Relaxed crystal structures

Ti6O (P-31c), no spin, relaxed in r2SCAN:
{"group": "P-31c", "cell": {"a": 5.104, "c": 9.445}, "sites": [["Ti", "12i", 0.3317, -0.005, 0.119], ["O", "2c", "1/3", "2/3", 0.25]]}

Ti6B (P-31c), no spin, relaxed in r2SCAN:
{"group": "P-31c", "cell": {"a": 5.178, "c": 9.809}, "sites": [["Ti", "12i", 0.3343, 0.0058, 0.1186], ["B", "2c", "1/3", "2/3", 0.25]]}

Ti6C (P-31c), no spin, relaxed in r2SCAN:
{"group": "P-31c", "cell": {"a": 5.148, "c": 9.639}, "sites": [["Ti", "12i", 0.3342, -0.0049, 0.1204], ["C", "2c", "1/3", "2/3", 0.25]]}
